Relaxed structures: Pnma BaCl2(100) on Pnma PbCl2(100)

1 cell of BaCl2(100) on 1 of PbCl2(100), with [010] along [010]; the film is strained by −3.9% and −3.9% in the plane and +4.3% along its normal. The learned potential PET-MAD placed the film on the substrate, for up to three pairs of terminations. DFT then relaxed up to 6 Å on each side of the interface, with the rest of the substrate held and the rest of the film rigid, and the same atoms of each slab alone.

The interface (10 Ba, 40 Cl and 10 Pb atoms), relaxed in r2SCAN+rVV10:
60
Lattice="4.524 0 0 0 9.0545 0 0 0 53.76" pbc="T T F"
Cl 3.401 5.973 7.427
Cl 1.135 8.734 8.274
Pb 1.153 5.901 9.093
Pb 3.387 0.974 9.549
Cl 3.391 3.805 10.07
Cl 3.395 7.614 11.031
Cl 1.133 1.461 11.447
Cl 1.13 5.219 12.324
Pb 1.131 8.178 13.036
Pb 3.393 3.651 13.219
Cl 3.393 0.679 13.943
Cl 3.393 5.996 14.856
Cl 1.131 3.058 15.183
Cl 1.131 8.376 16.096
Pb 1.131 5.404 16.82
Pb 3.393 0.876 17.002
Cl 3.393 3.848 17.726
Cl 3.393 7.586 18.639
Cl 1.131 1.469 18.966
Cl 1.131 5.206 19.879
Pb 1.131 8.178 20.603
Pb 3.391 3.639 20.795
Cl 3.392 0.647 21.565
Cl 3.404 5.958 22.467
Cl 1.132 3.042 22.71
Cl 1.137 8.326 23.724
Pb 1.137 5.31 24.411
Pb 3.388 0.741 24.681
Cl 3.394 3.729 25.279
Cl 3.393 7.488 26.297
Cl 1.137 1.399 26.753
Cl 1.138 5.02 27.465
Ba 3.399 3.306 28.465
Ba 1.131 7.812 28.54
Cl 3.394 0.52 29.471
Cl 3.394 5.939 30.254
Cl 1.135 2.942 30.829
Cl 1.134 8.365 31.657
Ba 3.393 1.045 32.593
Ba 1.132 5.572 32.616
Cl 3.395 3.842 33.544
Cl 3.394 7.46 34.376
Cl 1.129 1.433 34.91
Cl 1.132 5.054 35.747
Ba 3.394 3.324 36.672
Ba 1.13 7.851 36.695
Cl 3.392 0.527 37.62
Cl 3.393 5.963 38.456
Cl 1.133 2.935 38.992
Cl 1.131 8.369 39.825
Ba 3.393 1.045 40.752
Ba 1.132 5.572 40.775
Cl 3.396 3.828 41.678
Cl 3.394 7.497 42.559
Cl 1.131 1.43 43.187
Cl 1.133 5.032 43.852
Ba 3.394 3.316 44.741
Ba 1.129 7.828 45.057
Cl 3.391 0.657 46.167
Cl 3.396 6.013 46.333

The strained slab of Pnma BaCl2(100) alone (10 Ba and 20 Cl atoms), relaxed in r2SCAN+rVV10:
30
Lattice="4.524 0 0 0 9.0545 0 0 0 33.6" pbc="T T F"
Cl 1.135 1.486 7.151
Cl 1.132 5.184 7.318
Ba 3.393 3.3 8.427
Ba 1.134 7.843 8.743
Cl 3.396 0.504 9.633
Cl 3.394 5.958 10.297
Cl 1.132 2.969 10.926
Cl 1.133 8.355 11.806
Ba 3.393 1.045 12.709
Ba 1.132 5.572 12.733
Cl 3.395 3.842 13.66
Cl 3.394 7.46 14.492
Cl 1.129 1.433 15.026
Cl 1.132 5.054 15.863
Ba 3.394 3.324 16.788
Ba 1.13 7.851 16.811
Cl 3.392 0.527 17.736
Cl 3.393 5.963 18.572
Cl 1.133 2.935 19.108
Cl 1.131 8.369 19.942
Ba 3.393 1.045 20.868
Ba 1.132 5.572 20.891
Cl 3.396 3.828 21.794
Cl 3.394 7.497 22.675
Cl 1.131 1.43 23.303
Cl 1.133 5.032 23.968
Ba 3.394 3.316 24.857
Ba 1.129 7.828 25.174
Cl 3.391 0.657 26.283
Cl 3.396 6.013 26.449

The interface (10 Ba, 40 Cl and 10 Pb atoms), relaxed in r2SCAN+rVV10:
60
Lattice="4.524 0 0 0 9.0545 0 0 0 56" pbc="T T F"
Cl 1.135 4.573 7.203
Pb 3.393 3.667 8.555
Cl 3.389 5.844 10.067
Cl 1.141 2.896 10.535
Cl 1.13 8.431 11.228
Pb 1.129 5.373 12.034
Pb 3.372 0.805 12.304
Cl 3.388 3.852 13.015
Cl 3.393 7.586 13.924
Cl 1.131 1.469 14.251
Cl 1.131 5.206 15.164
Pb 1.131 8.178 15.888
Pb 3.393 3.651 16.071
Cl 3.393 0.679 16.795
Cl 3.393 5.996 17.708
Cl 1.131 3.058 18.035
Cl 1.131 8.376 18.948
Pb 1.131 5.404 19.672
Pb 3.393 0.876 19.854
Cl 3.393 3.848 20.578
Cl 3.393 7.586 21.491
Cl 1.128 1.464 21.846
Cl 1.139 5.195 22.736
Pb 1.111 8.215 23.424
Pb 3.404 3.549 23.697
Cl 3.39 0.572 24.509
Cl 3.415 6.11 25.276
Cl 1.141 3.071 25.55
Pb 1.149 5.393 27.074
Cl 3.426 4.291 28.587
Cl 1.172 7.147 29.384
Cl 1.175 1.582 29.743
Ba 3.437 8.922 30.869
Ba 1.175 4.308 31.037
Cl 3.438 6.095 31.926
Cl 3.44 2.485 32.676
Cl 1.178 8.528 33.259
Cl 1.178 4.876 34.116
Ba 3.44 6.61 35.029
Ba 1.179 2.083 35.052
Cl 3.442 0.353 35.98
Cl 3.441 3.97 36.812
Cl 1.177 6.998 37.346
Cl 1.179 1.565 38.183
Ba 1.177 4.362 39.131
Ba 3.441 8.889 39.108
Cl 3.439 6.092 40.056
Cl 3.44 2.474 40.892
Cl 1.18 8.5 41.428
Cl 1.179 4.88 42.261
Ba 1.179 2.083 43.211
Ba 3.44 6.61 43.188
Cl 3.443 0.339 44.114
Cl 3.441 4.008 44.995
Cl 1.179 6.995 45.623
Cl 1.18 1.542 46.288
Ba 3.442 8.881 47.177
Ba 1.176 4.339 47.493
Cl 3.438 6.223 48.603
Cl 3.443 2.524 48.769
